Relaxed structures: amorphous SiO2/HfO2 with an oxide layer of 50% Al and 50% Ti

Each slab has the added oxide between SiO2 below and HfO2 above. Learned potentials melted, quenched and relaxed it. DFT then relaxed only its middle, for up to 12 steps.

A slab (Al4Hf24O110Si24Ti4), relaxed in r2SCAN:
166
Lattice="10.5 0 0 0 10.5 0 0 0 29" pbc="T T F"
O 2.867 2.865 5.516
O 5.545 3.432 5.483
O 0.218 3.483 5.478
O 0.972 0.906 5.615
O 7.656 1.917 5.552
O 0.403 8.743 5.672
O 8.999 10.304 5.671
O 10.279 6.094 5.789
O 8.203 4.44 5.887
Si 1.363 2.436 6.005
Si 7.058 3.302 6.1
Si 9.795 4.607 6.239
O 2.228 7.192 6.201
Si 0.024 10.211 6.193
Si 7.805 0.562 6.416
Si 4.264 2.882 6.362
Si 0.621 7.326 6.412
O 6.435 10.212 6.412
O 4.045 9.175 6.662
O 4.459 1.349 6.891
Si 3.308 7.849 7.21
Si 5.028 10.358 7.195
O 4.31 6.599 7.5
O 1.403 2.57 7.627
O 4.238 3.925 7.62
O 6.815 3.069 7.671
O 10.083 4.404 7.85
O 0.079 10.281 7.83
O 8.265 0.832 7.962
O 2.075 5.135 8.032
O 0.199 7.421 7.996
Si 3.682 5.298 8.253
Si 1.043 3.939 8.426
O 2.537 8.238 8.599
O 5.268 10.115 8.774
Si 9.358 0.05 8.883
Si 6.971 2.255 9.084
Si 1.258 7.596 9.327
O 8.443 9.268 9.341
O 4.18 5.361 9.769
O 4.581 8.008 9.932
O 1.041 3.768 9.973
O 9.706 0.888 10.21
O 7.978 2.665 10.269
O 0.294 8.412 10.286
Si 4.968 9.527 10.268
O 2.201 6.782 10.479
Si 3.856 6.724 10.609
O 7.276 7.226 10.772
Si 7.792 8.781 10.782
O 6.413 9.657 11.015
O 3.726 10.199 11.064
O 2.043 1.683 11.176
Si 9.005 1.87 11.386
Si 1.245 3.07 11.405
Si 2.495 0.329 11.941
O 10.221 2.81 11.902
O 4.75 6.645 11.939
Si 0.074 8.736 11.868
O 8.971 9.074 11.885
Si 6.421 6.563 12.034
O 1.166 9.907 12.131
O 2.116 4.094 12.279
O 6.746 5.023 12.322
O 8.275 1.285 12.661
O 0.373 7.49 12.825
O 6.873 7.475 13.265
O 3.019 0.667 13.412
Al 6.12 4.484 13.846
Ti 2.74 4.509 13.942
O 4.436 5.113 14.112
Al 8.009 0.604 14.32
O 6.022 2.835 14.271
Si 0.469 6.894 14.345
O 6.689 9.954 14.328
O 1.759 5.911 14.492
O 9.662 6.004 14.647
O 2.454 2.9 14.741
Si 2.785 1.307 14.88
Ti 6.544 8.241 14.876
O 9.563 10.407 14.861
O 6.723 5.353 15.309
O 0.686 8.155 15.344
O 4.999 7.55 15.437
O 1.638 0.557 15.739
O 4.121 1.095 15.764
O 7.445 1.222 15.946
Al 5.052 5.839 15.951
O 7.885 7.704 16.042
Ti 0.254 9.789 16
Hf 5.644 2.383 16.118
Ti 8.541 5.759 16.068
O 4.498 4.19 16.466
O 8.815 4.193 16.803
O 9.695 6.546 17.555
O 9.567 9.638 17.586
O 1.953 5.99 17.732
O 4.507 6.342 17.683
O 1.645 9.432 17.698
O 9.674 2.059 17.781
O 1.917 2.567 17.795
O 6.987 9.564 17.826
O 4.406 2.232 17.909
O 6.975 2.73 17.859
O 4.159 9.5 17.863
Hf 2.921 0.716 18.05
Hf 8.076 0.828 17.971
Hf 3.017 4.237 18.011
O 7.258 5.913 17.973
Hf 8.117 7.867 18.118
Hf 2.933 7.787 18.166
Al 7.963 4.237 18.417
Hf 0.32 6.032 19.186
Hf 0.382 2.559 19.267
Hf 0.276 9.527 19.325
Hf 5.537 9.561 19.328
Hf 5.646 6.047 19.369
O 1.419 0.749 19.481
O 6.665 0.823 19.529
Hf 5.598 2.539 19.451
O 1.397 4.316 19.493
O 9.354 4.287 19.588
O 1.422 7.75 19.551
O 6.641 7.802 19.582
O 4.132 4.32 19.68
O 6.668 4.281 19.737
O 9.326 0.638 19.756
O 4.08 0.71 19.813
O 4.106 7.741 19.804
O 9.379 7.876 19.756
O 5.243 2.525 21.436
O 10.494 2.526 21.438
O 5.246 6.027 21.438
O 10.496 6.026 21.439
O 5.245 9.525 21.439
O 10.495 9.525 21.438
O 2.716 2.524 21.632
O 7.967 2.523 21.632
O 2.716 6.022 21.633
O 7.967 6.022 21.634
O 2.717 9.521 21.634
O 7.966 9.522 21.633
Hf 3.83 0.773 21.921
Hf 9.08 0.773 21.92
Hf 3.83 4.272 21.921
Hf 9.082 4.272 21.922
Hf 3.831 7.772 21.923
Hf 9.081 7.773 21.922
Hf 1.244 2.521 23.021
Hf 6.494 2.521 23.022
Hf 1.245 6.021 23.024
Hf 6.495 6.021 23.023
Hf 1.245 9.52 23.023
Hf 6.495 9.521 23.022
O 2.39 0.771 23.444
O 5.198 0.776 23.394
O 7.64 0.771 23.444
O 10.449 0.775 23.395
O 2.391 4.271 23.447
O 5.199 4.275 23.393
O 7.641 4.271 23.446
O 10.448 4.275 23.396
O 2.389 7.769 23.446
O 5.198 7.775 23.397
O 7.639 7.77 23.445
O 10.448 7.776 23.398

A slab (Al4Hf24O110Si24Ti4), relaxed in r2SCAN:
166
Lattice="10.5 0 0 0 10.5 0 0 0 29" pbc="T T F"
O 1.528 5.65 5.42
O 10.086 7.745 5.52
O 2.357 2.89 5.622
O 7.409 8.107 5.608
O 4.692 8.739 5.561
O 2.846 0.21 5.669
O 0.362 1.265 5.696
O 3.949 4.829 6.045
O 2.122 8.178 6.04
Si 0.961 7.053 6.102
O 8.904 10.155 6.089
Si 1.901 1.433 6.184
Si 2.369 4.428 6.175
Si 8.849 8.543 6.241
O 8.444 2.309 6.321
O 6.804 4.389 6.334
Si 3.306 9.261 6.268
Si 5.981 8.136 6.372
Si 9.491 1.085 6.541
Si 5.364 5.053 6.815
O 5.612 6.641 6.855
Si 8.04 3.655 7.144
O 9.398 4.539 7.396
O 1.598 4.3 7.631
O 0.579 6.617 7.619
O 6.166 9.104 7.679
O 1.927 1.31 7.816
O 8.875 8.168 7.815
O 3.611 9.394 7.867
O 9.86 1.13 8.128
Si 0.256 5.11 8.134
O 5.057 4.369 8.246
O 7.438 3.297 8.622
Si 4.966 9.235 8.758
Si 0.757 1.27 8.933
Si 6.107 3.877 9.346
O 4.848 7.711 9.398
Si 9.175 8.167 9.404
O 1.225 10.36 9.578
O 0.257 5.08 9.747
O 0.259 7.923 9.669
O 2.771 5.854 9.827
O 5.167 10.274 9.973
O 0.461 2.233 10.194
O 5.374 2.751 10.204
O 8.363 7.023 10.229
O 6.361 5.133 10.341
Si 3.685 7.106 10.338
Si 1.26 8.981 10.349
O 8.949 9.546 10.299
O 2.707 8.373 10.518
Si 1.532 5.308 10.758
O 1.823 3.899 11.519
Si 5.206 10.396 11.616
Si 1.001 2.528 11.714
O 4.386 6.516 11.68
Si 5.627 2.706 11.807
Si 5.694 5.563 11.77
O 0.659 9.312 11.842
Si 9.527 9.446 11.837
Si 8.32 6.79 11.858
O 1.356 6.34 11.979
O 7.18 2.366 12.058
O 4.741 1.397 12.191
O 6.677 10.115 12.185
O 1.894 1.338 12.257
O 9.224 5.533 12.32
O 6.839 6.483 12.444
O 4.117 9.509 12.356
O 5.251 4.153 12.465
O 8.887 8.152 12.549
O 9.293 0.304 12.671
Al 7.63 0.889 12.797
O 10.32 2.728 12.932
Hf 2.661 10.379 13.359
Ti 9.262 4.289 13.627
Ti 1.863 6.7 13.736
O 2.257 8.485 13.846
Al 9.985 1.327 14.232
O 7.589 3.935 14.213
O 8.163 1.413 14.447
O 0.813 0.179 14.582
O 0.395 7.047 14.65
O 2.777 5.547 14.806
O 5.709 2.17 14.895
O 3.22 0.671 15.123
Si 7.226 2.619 15.09
O 9.913 4.709 15.171
Ti 0.736 8.756 15.297
O 10.408 2.188 15.763
Al 1.581 1.399 16.022
O 6.005 10.162 16.04
Ti 4.816 1.002 16.082
O 9.704 9.017 16.224
O 2.48 2.883 16.319
O 2.074 8.728 16.386
O 7.669 2.902 16.626
Hf 2.764 4.798 16.629
Hf 9.74 3.849 17.035
O 1.306 0.479 17.537
O 5.143 2.225 17.485
O 0.868 4.836 17.601
O 4.66 4.905 17.552
O 2.717 6.597 17.71
O 8.037 0.053 17.824
O 8.172 5.006 17.83
O 4.276 10.425 17.787
Hf 6.239 9.415 17.903
Hf 6.373 3.952 17.981
Hf 9.5 9.1 18.149
O 4.917 7.981 18.205
Hf 2.792 8.872 18.256
O 7.952 7.873 18.587
O 0.673 8.167 18.649
O 9.818 2.481 18.702
Hf 4.432 1.374 19.249
O 2.801 2.466 19.238
Hf 1.211 6.284 19.226
Hf 4.313 6.313 19.197
Hf 1.159 1.424 19.259
Hf 8.17 1.366 19.291
Al 8.108 6.167 19.322
O 6.584 2.645 19.455
O 6.362 5.458 19.581
O 6.236 10.489 19.649
O 9.831 0.015 19.709
O 9.784 5.621 19.738
O 2.726 10.449 19.738
O 2.794 5.074 19.789
O 2.877 7.677 19.854
O 1.065 1.15 21.361
O 4.565 1.148 21.363
O 8.068 1.151 21.362
O 1.067 6.398 21.36
O 4.566 6.398 21.358
O 8.066 6.401 21.36
O 1.07 3.872 21.557
O 4.568 3.872 21.557
O 8.068 3.873 21.556
O 1.072 9.123 21.558
O 4.569 9.122 21.558
O 8.068 9.124 21.557
Hf 2.819 4.987 21.845
Hf 6.318 4.987 21.844
Hf 9.819 4.987 21.843
Hf 2.821 10.237 21.848
Hf 6.318 10.237 21.847
Hf 9.82 10.237 21.845
Hf 1.069 2.4 22.945
Hf 4.569 2.402 22.947
Hf 8.069 2.402 22.945
Hf 4.568 7.649 22.945
Hf 1.07 7.65 22.945
Hf 8.067 7.651 22.944
O 2.816 1.109 23.317
O 6.318 1.109 23.317
O 9.819 1.105 23.317
O 2.82 6.358 23.314
O 6.317 6.357 23.315
O 9.817 6.355 23.315
O 2.819 3.55 23.374
O 6.319 3.549 23.372
O 9.819 3.546 23.368
O 2.819 8.799 23.376
O 6.318 8.798 23.373
O 9.819 8.795 23.368

A slab (Al4Hf24O110Si24Ti4), relaxed in r2SCAN:
166
Lattice="10.5 0 0 0 10.5 0 0 0 29" pbc="T T F"
O 2.196 9.582 5.372
O 3.457 1.497 5.511
O 4.907 9.695 5.53
O 2.229 6.995 5.657
O 3.56 4.339 5.754
O 10.252 8.343 5.887
Si 3.481 10.419 5.942
Si 1.383 8.343 6.091
O 7.583 8.795 6.142
Si 3.714 2.834 6.441
Si 2.72 5.62 6.421
Si 6.082 9.27 6.607
O 9.355 0.16 6.727
O 10.402 2.577 6.652
O 1.267 4.969 6.741
Si 9.071 9.065 6.798
O 5.261 2.635 6.961
O 6.335 0.138 7.422
Si 0.986 3.529 7.415
Si 9.438 1.567 7.508
O 2.467 2.821 7.538
O 5.471 8.047 7.471
O 3.37 10.364 7.582
O 7.912 2.169 7.661
O 3.667 6.087 7.667
O 1.453 8.596 7.697
Si 6.341 1.71 7.777
O 9.073 8.654 8.387
Si 4.519 7.212 8.479
Si 2.511 9.425 8.6
O 0.241 3.894 8.789
O 10.253 1.353 8.902
O 9.43 6.233 9.127
O 3.45 8.221 9.191
O 5.786 1.749 9.306
O 5.369 6.402 9.563
Si 9.074 7.691 9.666
O 1.793 10.379 9.713
Si 10.134 4.954 9.81
Si 0.576 0.888 10.211
O 7.603 7.534 10.276
O 9.096 4.06 10.647
O 0.748 5.6 10.77
Si 6.418 6.554 10.79
O 10.108 8.164 10.813
Si 5.972 1.486 10.883
O 1.056 2.204 11.07
O 10.132 0.133 11.278
O 7.294 2.317 11.277
O 6.821 5.057 11.261
O 5.963 10.419 11.29
Si 7.818 3.816 11.569
O 4.776 2.205 11.732
O 5.787 7.419 11.964
Al 5.31 9.021 12.012
Si 10.244 9.209 12.053
Si 0.716 5.695 12.384
O 2.727 0.745 12.577
Si 1.058 2.754 12.601
O 0.371 4.168 12.843
O 2.174 6.114 12.848
O 1.197 9.127 12.812
Si 3.735 1.964 12.906
O 2.678 3.243 12.9
O 3.874 8.983 12.865
O 8.234 3.749 13.131
O 9.997 6.522 13.062
O 9.091 9.041 13.153
Si 2.582 9.781 13.307
Al 3.065 4.927 13.7
O 4.785 5.024 13.654
O 0.47 1.84 13.786
O 7.072 6.31 14.255
O 4.277 1.801 14.417
Ti 8.851 6.591 14.499
Si 5.867 5.348 14.777
Al 8.97 9.477 14.819
Ti 8.27 3.66 14.92
O 2.752 10.053 14.933
O 7.454 10.263 15.023
O 6.538 3.919 15.287
O 2.505 4.801 15.309
O 10.354 10.311 15.431
O 9.183 5.131 15.462
Ti 0.239 1.472 15.598
Ti 3.618 0.857 15.848
O 8.994 7.939 15.766
O 9.095 2.396 15.988
O 2.018 1.912 16.132
O 5.137 5.898 16.14
O 5.618 8.567 16.123
Si 6.505 9.902 16.244
O 5.41 0.602 16.482
Al 3.572 5.194 16.525
O 7.463 9.518 17.584
O 3.312 6.497 17.706
O 0.115 1.337 17.781
O 3.704 3.918 17.77
O 0.167 6.605 17.841
Hf 5.18 7.637 17.819
O 3.653 1.392 17.892
O 7.116 6.88 17.946
O 3.449 9.036 17.878
O 0.188 9.096 17.945
O 7.209 1.494 18.032
O 0.203 3.817 17.966
O 7.151 3.931 17.981
Hf 8.949 7.798 18.029
Hf 1.84 2.487 18.189
Hf 8.913 2.598 18.239
Hf 5.489 2.496 18.271
Hf 1.77 7.809 18.324
Hf 0.113 5.21 19.402
Hf 7.122 5.328 19.382
Hf 0.123 10.447 19.407
Hf 3.679 10.37 19.383
Hf 7.194 10.455 19.409
Hf 3.57 5.151 19.495
O 5.246 6.252 19.463
O 1.882 1.027 19.598
O 8.905 6.341 19.564
O 5.448 9.002 19.591
O 5.394 1.042 19.681
O 8.956 1.101 19.696
O 1.871 6.334 19.759
O 8.828 9.023 19.78
O 1.976 3.748 19.856
O 5.307 3.731 19.877
O 8.921 3.827 19.882
O 1.883 9.036 19.919
O 0.14 4.906 21.533
O 3.639 4.905 21.535
O 7.141 4.907 21.534
O 0.14 10.155 21.515
O 3.636 10.153 21.515
O 7.138 10.154 21.517
O 0.141 2.383 21.724
O 3.644 2.381 21.724
O 7.143 2.383 21.725
O 0.14 7.628 21.716
O 3.641 7.629 21.718
O 7.141 7.628 21.717
Hf 1.893 3.497 22.02
Hf 5.392 3.497 22.02
Hf 8.892 3.499 22.02
Hf 1.891 8.746 22
Hf 5.391 8.745 22
Hf 8.891 8.744 22
Hf 0.142 0.908 23.103
Hf 3.642 0.907 23.103
Hf 7.143 0.908 23.104
Hf 0.141 6.164 23.113
Hf 3.64 6.165 23.114
Hf 7.14 6.165 23.114
O 1.892 2.058 23.539
O 5.394 2.058 23.542
O 8.892 2.057 23.542
O 1.889 4.873 23.488
O 5.391 4.873 23.488
O 8.889 4.873 23.489
O 1.89 7.314 23.533
O 5.391 7.315 23.535
O 8.89 7.314 23.535
O 1.892 10.12 23.468
O 5.389 10.119 23.467
O 8.894 10.118 23.468

A slab (Al4Hf24O110Si24Ti4), relaxed in r2SCAN:
166
Lattice="10.5 0 0 0 10.5 0 0 0 29" pbc="T T F"
O 2.8 1.732 5.327
O 3.78 4.45 5.421
O 2.109 9.531 5.56
O 5.702 6.305 5.676
O 2.849 6.98 5.753
Si 3.501 2.99 6.11
Si 4.111 5.93 6.071
O 8.087 7.658 6.146
Si 2.239 0.499 6.258
Si 1.842 8.138 6.402
O 8.111 5.045 6.548
Si 7.133 6.383 6.548
O 0.204 7.961 6.458
O 4.866 2.257 6.6
O 0.777 1.049 6.685
O 9.102 10.183 6.663
Si 9.228 8.556 6.915
O 8.94 2.442 6.973
Si 9.775 1.052 7.272
O 2.535 3.349 7.374
O 3.264 0.193 7.539
Si 8.142 3.76 7.574
O 4.159 5.885 7.695
O 6.579 3.515 7.851
O 2.259 8.384 7.97
Si 5.511 2.351 8.074
O 6.653 6.576 8.09
O 4.837 8.443 8.104
Si 3.508 9.333 8.433
Si 5.133 6.892 8.539
O 8.918 8.432 8.506
O 6.283 1.079 8.72
O 9.939 0.973 8.892
Si 2.794 3.078 8.944
O 4.367 2.756 9.143
O 8.663 4.085 9.084
O 1.901 1.84 9.471
O 2.367 4.463 9.667
O 3.503 9.847 9.944
Si 0.485 1.395 10.119
O 5.031 6.783 10.132
Si 8.762 8.711 10.057
O 8.006 10.134 10.129
Si 6.931 0.808 10.185
Si 7.879 3.769 10.506
O 10.294 8.574 10.589
O 7.654 2.159 10.675
O 6.396 4.383 10.791
O 10.448 2.655 10.94
O 5.719 0.345 11.148
Si 2.382 5.04 11.174
O 7.937 7.821 11.184
O 0.768 0.266 11.273
O 2.801 6.609 11.333
Si 4.27 10.164 11.337
Si 4.307 7.152 11.525
O 8.793 4.41 11.672
O 0.909 4.967 11.784
O 3.547 4.173 11.923
Si 0.184 9.41 11.925
Si 10.27 3.843 12.022
O 4.434 8.67 11.966
Ti 5.309 4.447 12.26
O 3.432 0.544 12.368
Si 8.302 8.298 12.711
O 9.217 9.664 12.651
O 5.069 6.346 12.757
O 0.97 8.47 13.018
O 10.382 3.411 13.53
O 9.235 7.206 13.491
O 6.907 8.699 13.475
O 5.751 3.441 13.589
Ti 3.344 0.33 14.199
Si 0.168 7.62 14.224
O 1.653 0.083 14.632
Ti 5.667 7.109 14.597
O 4.789 9.613 14.576
O 6.772 5.818 14.808
Si 6.393 9.719 14.767
O 1.069 6.413 14.866
O 7.077 0.605 15.036
O 3.834 1.797 14.995
O 3.605 4.551 15.02
Al 10.049 3.025 15.133
Al 4.822 3.221 15.081
O 9.665 1.353 15.413
O 10.196 8.735 15.383
Al 0.216 10.446 15.613
Ti 2.072 4.973 15.742
O 6.72 8.495 15.843
O 8.535 3.615 15.862
O 1.053 3.375 16.04
O 4.615 7.004 16.009
Al 7.831 5.213 16.14
O 8.962 6.518 16.258
O 5.884 2.865 16.455
Hf 7.887 1.68 16.648
Hf 8.557 8.278 16.926
O 0.825 0.125 17.231
O 8.727 10.3 17.218
O 2.449 5.735 17.378
O 3.233 3.268 17.521
O 6.653 5.529 17.477
O 6.378 0.667 17.696
Hf 1.538 2.027 17.712
O 3.237 0.74 17.755
O 10.307 5.073 17.942
Hf 5.371 7.134 17.876
Hf 4.816 1.964 17.999
Hf 0.847 6.817 18.235
O 10.006 2.008 18.262
O 7.127 8.109 18.407
O 9.932 8.316 18.444
O 2.137 8.324 18.469
O 7.796 3.078 18.551
O 4.784 8.772 18.835
Hf 10.06 10.381 18.891
Hf 3.052 4.512 19.159
Hf 6.652 4.495 19.241
Hf 3.066 9.831 19.203
Hf 6.535 9.912 19.237
O 1.419 3.302 19.337
Hf 9.782 3.847 19.274
O 4.884 3.374 19.417
O 4.814 5.934 19.432
O 1.372 0.512 19.695
O 8.288 0.337 19.769
O 4.875 0.61 19.753
O 8.355 5.39 19.802
O 1.553 5.93 19.798
O 3.098 4.554 21.359
O 6.598 4.553 21.361
O 10.098 4.555 21.363
O 3.099 9.802 21.36
O 6.598 9.803 21.361
O 10.097 9.805 21.359
O 3.098 1.83 21.555
O 6.599 1.831 21.557
O 10.098 1.831 21.557
O 3.098 7.081 21.557
O 6.6 7.08 21.557
O 10.099 7.082 21.553
Hf 1.347 0.718 21.842
Hf 4.848 0.717 21.844
Hf 8.347 0.719 21.844
Hf 1.348 5.968 21.845
Hf 4.848 5.968 21.845
Hf 8.349 5.968 21.844
Hf 3.098 3.304 22.943
Hf 6.598 3.305 22.945
Hf 10.099 3.304 22.945
Hf 3.099 8.554 22.944
Hf 6.6 8.553 22.944
Hf 10.099 8.553 22.943
O 1.351 4.598 23.317
O 4.844 4.599 23.318
O 8.345 4.6 23.319
O 1.347 9.848 23.315
O 4.848 9.848 23.317
O 8.347 9.848 23.317
O 1.347 2.157 23.367
O 4.848 2.158 23.369
O 8.349 2.159 23.369
O 1.347 7.408 23.369
O 4.849 7.408 23.369
O 8.351 7.407 23.369

A slab (Al4Hf24O110Si24Ti4), relaxed in r2SCAN:
166
Lattice="10.5 0 0 0 10.5 0 0 0 29" pbc="T T F"
O 2.996 5.014 5.216
O 5.366 3.873 5.617
O 5.246 6.572 5.556
Si 4.455 5.193 5.919
O 0.257 4.085 6.18
O 7.318 8.254 6.151
Si 1.819 4.564 6.283
O 7.016 1.911 6.355
O 10.146 8.079 6.505
Si 5.887 7.631 6.641
O 3.101 0.407 6.737
O 2.465 3.141 6.804
Si 5.922 2.995 6.877
O 1.563 6.036 6.947
O 4.772 8.794 6.894
Si 8.675 8.676 6.989
O 8.685 10.321 7.038
O 2.119 8.527 7.323
Si 8.118 1.306 7.389
Si 0.922 7.451 7.386
Si 3.167 1.871 7.485
O 9.255 2.443 7.5
Si 3.418 9.474 7.47
O 4.739 2.2 7.633
Si 10.026 3.853 7.634
O 4.248 5.209 7.577
O 6.521 4.073 7.968
O 9.201 5.213 8.034
O 6.17 6.789 8.015
O 8.483 7.932 8.415
Si 5.619 5.339 8.487
O 7.323 1.287 8.804
O 0.644 3.569 8.787
O 2.486 1.594 8.94
Si 9.276 6.598 8.933
O 0.328 7.123 8.879
O 3.622 9.763 9.073
Si 1.782 2.877 9.674
O 2.817 4.055 10.047
O 5.135 5.246 10.025
Si 7.655 1.046 10.376
O 8.86 6.125 10.377
O 9.24 1.15 10.721
Si 3.472 9.819 10.688
O 7.066 10.152 10.922
O 1.124 2.247 10.977
Si 3.974 4.655 11.014
O 1.943 9.421 11.126
O 6.92 2.246 11.178
O 4.521 8.783 11.379
O 3.745 0.73 11.459
Si 7.98 6.082 11.711
O 7.03 7.347 11.675
Si 10.281 1.885 11.784
O 9.245 3.39 11.819
O 7.045 4.779 11.79
O 4.384 3.455 12.024
O 3.413 5.833 11.995
Ti 6.24 8.914 11.958
Si 7.591 3.318 12.156
Si 1.017 9.485 12.432
O 0.16 0.382 12.6
O 0.072 8.237 12.56
Ti 3.944 1.893 12.859
O 9.056 5.905 12.916
O 1.019 5.527 13.066
Al 10.175 4.273 13.213
O 0.32 2.588 13.264
Si 2.626 5.807 13.421
Al 10.384 6.881 13.576
O 7.521 3.005 13.71
O 6.534 8.99 13.735
O 5.357 1.604 13.787
O 1.896 9.768 13.85
O 2.54 7.299 14.081
O 2.638 2.022 14.375
O 3.183 4.736 14.436
Hf 0.732 1.107 14.625
Al 6.226 2.762 14.908
O 9.892 4.46 14.879
Si 2.692 8.697 14.9
O 4.2 9.187 15.076
O 10.244 7.163 15.247
O 9.481 1.852 15.338
Ti 5.904 8.469 15.378
Al 3.192 3.37 15.476
O 9.991 10.007 15.47
O 6.891 4.446 15.725
O 5.338 6.818 15.709
O 4.798 2.918 15.976
Ti 8.477 0.399 16.075
Hf 8.745 3.638 16.112
O 7.695 7.413 16.099
O 7.199 1.973 16.233
O 1.867 8.832 16.279
Si 9.232 7.033 16.45
O 6.814 9.856 16.475
O 1.179 1.197 16.755
O 2.272 3.586 16.952
Hf 6.504 5.884 17.069
O 9.015 5.561 17.171
Hf 0.579 9.707 17.493
Si 1.165 2.626 17.623
O 9.299 0.461 17.688
O 10.211 3.377 17.677
O 9.768 8.071 17.662
O 4.422 0.945 17.878
Hf 5.665 2.736 17.862
O 4.921 4.718 17.926
O 4.806 8.247 17.938
O 7.398 3.878 18.26
Hf 5.817 9.947 18.289
O 2.361 6.333 18.845
O 7.33 6.619 18.842
O 6.768 1.32 18.864
O 2.114 9.704 18.888
O 1.708 2.248 19.103
Hf 9.017 4.479 19.203
Hf 3.532 4.817 19.336
Hf 3.421 7.953 19.317
O 7.383 9.476 19.448
Hf 8.554 0.811 19.543
Hf 3.21 0.946 19.463
Hf 8.666 7.881 19.477
O 4.417 2.786 19.735
O 9.823 6.2 19.947
O 9.905 9.723 19.881
O 9.469 2.654 19.966
O 4.593 6.318 20.01
O 4.518 9.817 19.979
O 3.359 0.993 21.575
O 8.61 0.993 21.564
O 3.36 4.471 21.573
O 8.611 4.47 21.565
O 3.372 7.981 21.57
O 8.623 7.981 21.56
O 0.64 0.983 21.77
O 5.888 0.983 21.77
O 0.64 4.476 21.771
O 5.889 4.477 21.769
O 0.65 7.98 21.761
O 5.899 7.981 21.758
Hf 10.036 6.228 22.047
Hf 10.036 9.73 22.046
Hf 4.771 2.73 22.061
Hf 10.023 2.729 22.054
Hf 4.784 6.229 22.052
Hf 4.783 9.731 22.053
Hf 7.373 7.979 23.145
Hf 2.113 0.981 23.161
Hf 7.366 0.982 23.153
Hf 2.115 4.476 23.16
Hf 7.367 4.476 23.153
Hf 2.121 7.979 23.154
O 3.409 2.732 23.542
O 8.66 2.731 23.533
O 3.418 6.229 23.524
O 8.668 6.228 23.516
O 3.417 9.732 23.526
O 8.668 9.733 23.515
O 0.966 2.729 23.584
O 6.218 2.731 23.582
O 0.977 6.233 23.578
O 6.228 6.234 23.574
O 0.976 9.726 23.577
O 6.229 9.728 23.576
